Relaxed structures from a DFT study of RuCp2 adsorbed on hydroxylated bixbyite In2O3(111), with 3.4 bridging OH per nm²

They can include metastable forms and reference structures, such as a clean host or a free molecule. Learned potentials proposed many of the starting structures, and made any amorphous part.

A slab (C10H22In48O78Ru), relaxed in r2SCAN+rVV10 with the first 49 atoms held:
159
Lattice="14.3236 0 0 -7.1618 12.4046 0 0 0 32" pbc="T T F"
H 4.276 0.312 5.001
H 11.913 3.546 5
H 5.291 8.563 5
H 0.086 6.326 5.257
H -1.729 9.163 5.256
H 1.632 9.319 5.257
O 4.125 0.157 5.938
O 12.12 3.493 5.937
O 5.232 8.755 5.94
O -0.043 6.332 6.211
O 1.694 9.202 6.211
O -1.659 9.272 6.21
O 3.449 5.996 6.622
O -3.696 6.417 6.621
O 0.241 12.394 6.621
O 8.838 3.029 6.812
O 5.363 3.233 6.812
O 7.277 6.14 6.812
O 10.528 0.131 6.859
O 2.008 3.218 6.858
O 8.942 9.053 6.859
In -1.904 5.331 7.169
In 3.492 8.091 7.17
In -1.595 11.385 7.169
In 3.666 1.933 7.328
In 7.031 1.986 7.265
In 10.812 2.209 7.328
In 9.084 5.096 7.264
In 5.364 5.319 7.264
In 7 8.26 7.328
In -0.003 8.269 7.389
In 1.7 5.216 7.525
In -3.497 8.32 7.525
In 1.79 11.269 7.525
In 0.347 2.245 7.673
In -5.394 10.978 7.673
In 5.04 11.583 7.672
O 1.87 0.644 7.817
O 12.826 1.298 7.816
O 6.782 10.46 7.818
O -0.257 4.351 8.133
O 3.517 10.007 8.134
O -3.268 10.448 8.133
O 5.279 0.783 8.196
O 11.002 4.181 8.196
O 5.197 7.437 8.195
O -1.653 7.294 8.305
O 1.667 7.327 8.305
O -0.021 10.185 8.306
O 7.315 2.249 9.324
O 5.451 4.942 9.323
O 8.715 5.211 9.324
O 10.555 1.845 9.523
O 3.479 2.338 9.524
O 7.445 8.219 9.524
O 1.937 4.88 9.69
O -3.907 8.283 9.69
O 1.964 11.643 9.69
O 0.291 2.024 9.851
O -5.557 11.136 9.852
O 5.258 11.646 9.852
In 2.055 0.87 10.169
In 5.413 1.281 10.204
In 12.537 1.345 10.169
In 10.503 4.049 10.204
In 5.563 7.073 10.202
In 6.885 10.186 10.169
In -0.002 4.144 10.321
In -3.576 10.33 10.321
In 3.57 10.332 10.324
In 8.761 1.201 10.45
In 7.16 4.134 10.362
In 3.819 4.215 10.449
In 1.784 6.922 10.456
In 8.9 6.987 10.452
In -2.063 7.396 10.457
In 0.275 10.488 10.456
O -0.302 6.253 10.781
O 1.897 9.018 10.783
O -1.599 9.536 10.777
O -1.933 3.386 10.951
O 5.192 9.039 10.952
O -3.266 12.381 10.952
O 6.878 0.057 11.122
O 10.832 5.928 11.126
O 3.771 6.415 11.12
O 5.603 3.038 11.371
O 8.887 3.335 11.373
O 6.989 6.031 11.373
O 12.647 0.942 12.315
O 1.651 0.976 12.315
O 7.18 10.481 12.316
O 9.144 0.854 12.447
O 3.329 4.057 12.448
O 0.263 3.961 12.509
O 9.013 7.49 12.45
O -3.864 10.191 12.514
O 3.596 10.652 12.517
O 1.504 6.947 12.776
O -1.9 7.63 12.783
O 0.392 10.234 12.77
In -0.363 6.06 12.971
In 2.093 9.058 12.978
In -1.731 9.692 12.963
In -1.693 3.061 13.112
In 5.356 9.406 13.113
In -3.668 12.338 13.113
In 7.159 12.403 13.213
In 7.341 0.021 13.306
In 3.51 6.035 13.305
In 10.635 6.344 13.314
In 8.969 2.959 13.442
In 5.238 3.155 13.441
In 7.274 6.286 13.442
In 10.836 0.18 13.461
In 1.894 2.928 13.457
In 8.748 9.295 13.46
O -2.021 5.061 13.778
O 3.792 8.117 13.772
O -1.768 11.625 13.775
O 7.062 2.125 13.893
O 8.949 5.053 13.896
O 5.47 5.222 13.894
O 3.681 1.833 14.044
O 10.893 2.274 14.046
O 6.909 8.296 14.047
O 0.03 1.938 14.405
O -5.501 11.404 14.406
O 5.465 11.463 14.409
O 2.237 4.734 14.743
O 1.926 11.989 14.746
O -4.2 8.074 14.766
H -0.102 1.946 15.359
H 5.53 11.347 15.363
H -5.427 11.513 15.36
H 9.02 0.007 15.608
H 2.632 4.56 15.603
H 9.728 7.773 15.591
H -2.167 8.386 15.741
H -0.637 6.169 15.829
H 1.955 6.935 15.844
C -0.269 7.187 15.804
C 1.103 7.595 15.842
C -1.085 8.368 15.783
C 1.14 9.027 15.827
C -0.212 9.504 15.803
H -0.523 10.538 15.78
H 2.021 9.651 15.861
Ru 0.095 8.342 17.613
H -0.75 6.197 19.403
C -0.37 7.207 19.412
C 1.006 7.587 19.441
H -2.236 8.445 19.368
C -1.159 8.398 19.392
C 1.069 9.015 19.44
C -0.269 9.517 19.409
H -0.556 10.557 19.402
H 1.85 6.916 19.463
H 1.969 9.609 19.458

A slab (C10H22In48O78Ru), relaxed in r2SCAN+rVV10 with the first 49 atoms held:
159
Lattice="14.3236 0 0 -7.1618 12.4046 0 0 0 32" pbc="T T F"
H 4.276 0.312 5.001
H 11.913 3.546 5
H 5.291 8.563 5
H 0.086 6.326 5.257
H -1.729 9.163 5.256
H 1.632 9.319 5.257
O 4.125 0.157 5.938
O 12.12 3.493 5.937
O 5.232 8.755 5.94
O -0.043 6.332 6.211
O 1.694 9.202 6.211
O -1.659 9.272 6.21
O 3.449 5.996 6.622
O -3.696 6.417 6.621
O 0.241 12.394 6.621
O 8.838 3.029 6.812
O 5.363 3.233 6.812
O 7.277 6.14 6.812
O 10.528 0.131 6.859
O 2.008 3.218 6.858
O 8.942 9.053 6.859
In -1.904 5.331 7.169
In 3.492 8.091 7.17
In -1.595 11.385 7.169
In 3.666 1.933 7.328
In 7.031 1.986 7.265
In 10.812 2.209 7.328
In 9.084 5.096 7.264
In 5.364 5.319 7.264
In 7 8.26 7.328
In -0.003 8.269 7.389
In 1.7 5.216 7.525
In -3.497 8.32 7.525
In 1.79 11.269 7.525
In 0.347 2.245 7.673
In -5.394 10.978 7.673
In 5.04 11.583 7.672
O 1.87 0.644 7.817
O 12.826 1.298 7.816
O 6.782 10.46 7.818
O -0.257 4.351 8.133
O 3.517 10.007 8.134
O -3.268 10.448 8.133
O 5.279 0.783 8.196
O 11.002 4.181 8.196
O 5.197 7.437 8.195
O -1.653 7.294 8.305
O 1.667 7.327 8.305
O -0.021 10.185 8.306
O 7.314 2.249 9.324
O 5.449 4.942 9.324
O 8.714 5.211 9.323
O 10.555 1.844 9.524
O 3.479 2.339 9.524
O 7.444 8.219 9.523
O 1.938 4.879 9.69
O -3.908 8.285 9.69
O 1.962 11.643 9.69
O 0.292 2.024 9.852
O -5.557 11.137 9.852
O 5.259 11.646 9.851
In 2.056 0.87 10.169
In 5.413 1.282 10.203
In 12.538 1.345 10.169
In 10.503 4.048 10.203
In 5.561 7.073 10.203
In 6.885 10.186 10.169
In -0.001 4.143 10.322
In -3.574 10.331 10.323
In 3.569 10.332 10.321
In 7.159 4.134 10.362
In 8.899 6.987 10.449
In 8.76 1.2 10.45
In 3.819 4.215 10.451
In 1.784 6.92 10.456
In -2.063 7.399 10.455
In 0.271 10.49 10.457
O -0.302 6.252 10.777
O 1.893 9.017 10.78
O -1.6 9.54 10.784
O -1.931 3.386 10.952
O 5.191 9.039 10.951
O -3.266 12.383 10.952
O 6.878 0.058 11.123
O 10.83 5.929 11.121
O 3.769 6.417 11.125
O 5.603 3.038 11.372
O 8.887 3.334 11.371
O 6.987 6.03 11.372
O 12.647 0.942 12.315
O 1.652 0.979 12.316
O 7.18 10.483 12.315
O 9.141 0.854 12.449
O 3.327 4.06 12.449
O 9.008 7.493 12.446
O 0.264 3.964 12.515
O -3.866 10.194 12.516
O 3.595 10.652 12.51
O 1.502 6.944 12.781
O -1.902 7.627 12.769
O 0.39 10.233 12.78
In -0.371 6.061 12.965
In 2.092 9.059 12.968
In -1.734 9.688 12.98
In -1.694 3.06 13.113
In 5.354 9.409 13.112
In -3.666 12.34 13.113
In 14.322 -0.001 13.213
In 7.337 0.022 13.308
In 3.508 6.038 13.313
In 10.63 6.347 13.304
In 8.968 2.96 13.441
In 5.239 3.157 13.441
In 7.273 6.289 13.441
In 10.836 0.177 13.458
In 1.897 2.928 13.459
In 8.746 9.296 13.46
O -2.028 5.06 13.772
O 3.786 8.124 13.777
O -1.769 11.628 13.775
O 7.062 2.127 13.894
O 8.948 5.054 13.892
O 5.469 5.224 13.896
O 3.682 1.835 14.046
O 10.891 2.272 14.045
O 6.904 8.297 14.045
O 0.032 1.939 14.406
O -5.503 11.406 14.409
O 5.464 11.463 14.405
O -4.185 8.083 14.742
O 1.935 11.983 14.75
O 2.27 4.728 14.766
H -0.101 1.948 15.36
H 5.522 11.343 15.359
H -5.435 11.521 15.362
H 9.051 0.024 15.602
H 2.729 4.537 15.59
H -4.508 7.82 15.61
H 0.861 6.231 15.733
H -1.806 6.719 15.787
C 0.382 7.202 15.775
C -1.026 7.465 15.808
C 1.066 8.464 15.799
H 2.14 8.596 15.812
C -1.212 8.886 15.839
C 0.081 9.502 15.847
H 0.288 10.56 15.848
H -2.166 9.393 15.883
Ru -0.116 8.254 17.614
H 0.802 6.087 19.34
H -1.825 6.7 19.401
C 0.383 7.08 19.378
C -1.008 7.405 19.409
C 1.122 8.302 19.404
H 2.197 8.392 19.388
C -1.127 8.827 19.454
H -2.05 9.386 19.485
C 0.189 9.383 19.452
H 0.432 10.433 19.483

A slab (C10H22In48O78Ru), relaxed in r2SCAN+rVV10 with the first 49 atoms held:
159
Lattice="14.3236 0 0 -7.1618 12.4046 0 0 0 32" pbc="T T F"
H 4.276 0.312 5.001
H 11.913 3.546 5
H 5.291 8.563 5
H 0.086 6.326 5.257
H -1.729 9.163 5.256
H 1.632 9.319 5.257
O 4.125 0.157 5.938
O 12.12 3.493 5.937
O 5.232 8.755 5.94
O -0.043 6.332 6.211
O 1.694 9.202 6.211
O -1.659 9.272 6.21
O 3.449 5.996 6.622
O -3.696 6.417 6.621
O 0.241 12.394 6.621
O 8.838 3.029 6.812
O 5.363 3.233 6.812
O 7.277 6.14 6.812
O 10.528 0.131 6.859
O 2.008 3.218 6.858
O 8.942 9.053 6.859
In -1.904 5.331 7.169
In 3.492 8.091 7.17
In -1.595 11.385 7.169
In 3.666 1.933 7.328
In 7.031 1.986 7.265
In 10.812 2.209 7.328
In 9.084 5.096 7.264
In 5.364 5.319 7.264
In 7 8.26 7.328
In -0.003 8.269 7.389
In 1.7 5.216 7.525
In -3.497 8.32 7.525
In 1.79 11.269 7.525
In 0.347 2.245 7.673
In -5.394 10.978 7.673
In 5.04 11.583 7.672
O 1.87 0.644 7.817
O 12.826 1.298 7.816
O 6.782 10.46 7.818
O -0.257 4.351 8.133
O 3.517 10.007 8.134
O -3.268 10.448 8.133
O 5.279 0.783 8.196
O 11.002 4.181 8.196
O 5.197 7.437 8.195
O -1.653 7.294 8.305
O 1.667 7.327 8.305
O -0.021 10.185 8.306
O 7.315 2.249 9.324
O 5.45 4.942 9.323
O 8.714 5.211 9.323
O 10.555 1.844 9.524
O 3.479 2.339 9.523
O 7.444 8.22 9.523
O 1.937 4.878 9.689
O -3.907 8.284 9.69
O 1.962 11.644 9.69
O 0.292 2.024 9.852
O -5.557 11.137 9.852
O 5.259 11.646 9.851
In 2.056 0.871 10.169
In 5.413 1.282 10.203
In 12.538 1.346 10.169
In 10.504 4.048 10.203
In 5.562 7.073 10.203
In 6.885 10.187 10.169
In -0.001 4.144 10.324
In -3.574 10.331 10.322
In 3.57 10.333 10.32
In 7.16 4.135 10.362
In 3.819 4.215 10.45
In 8.9 6.988 10.45
In 8.76 1.201 10.451
In 1.782 6.919 10.455
In -2.062 7.397 10.457
In 0.27 10.49 10.457
O -0.302 6.25 10.781
O 1.893 9.017 10.776
O -1.599 9.538 10.784
O -1.932 3.386 10.952
O 5.191 9.04 10.951
O -3.266 12.383 10.951
O 6.877 0.058 11.124
O 10.83 5.93 11.121
O 3.769 6.417 11.123
O 5.604 3.038 11.372
O 8.888 3.335 11.372
O 6.988 6.031 11.372
O 12.646 0.942 12.316
O 1.652 0.978 12.316
O 7.179 10.484 12.315
O 9.14 0.853 12.45
O 3.327 4.057 12.447
O 9.009 7.492 12.448
O 0.264 3.962 12.518
O -3.866 10.195 12.512
O 3.594 10.653 12.511
O 1.503 6.943 12.775
O -1.898 7.625 12.773
O 0.393 10.233 12.78
In -0.369 6.06 12.975
In 2.094 9.056 12.959
In -1.735 9.685 12.978
In -1.696 3.059 13.114
In 5.354 9.41 13.112
In -3.666 12.338 13.112
In 14.321 0 13.213
In 7.334 0.023 13.31
In 3.508 6.035 13.309
In 10.632 6.347 13.306
In 8.968 2.96 13.441
In 5.238 3.157 13.44
In 7.274 6.289 13.442
In 10.834 0.177 13.459
In 1.898 2.927 13.46
In 8.747 9.297 13.459
O -2.03 5.058 13.772
O 3.786 8.123 13.775
O -1.769 11.623 13.777
O 7.061 2.127 13.895
O 8.949 5.054 13.893
O 5.469 5.225 13.894
O 3.683 1.833 14.045
O 10.889 2.27 14.047
O 6.905 8.298 14.045
O 0.031 1.938 14.408
O -5.503 11.407 14.407
O 5.461 11.463 14.405
O -4.177 8.098 14.737
O 2.27 4.731 14.759
O 1.925 11.993 14.758
H -0.103 1.942 15.362
H 5.517 11.342 15.359
H -5.434 11.521 15.361
H 9.033 0.065 15.593
H 2.714 4.556 15.595
H -4.486 7.855 15.615
H 2.164 8.038 15.735
H 0.693 10.302 15.723
H 0.491 5.941 15.826
C 0.187 6.979 15.815
C 1.085 8.097 15.77
C -1.082 8.918 15.831
C 0.301 9.297 15.779
H -2.048 6.893 15.895
C -1.15 7.488 15.867
H -1.925 9.594 15.879
Ru -0.062 8.188 17.612
H 2.306 8.22 19.317
H 0.723 10.405 19.342
H 0.721 6.042 19.431
C 0.388 7.069 19.424
C 1.228 8.222 19.365
C -0.968 8.939 19.443
C 0.39 9.379 19.376
H -1.842 6.879 19.525
C -0.969 7.511 19.473
H -1.838 9.576 19.466
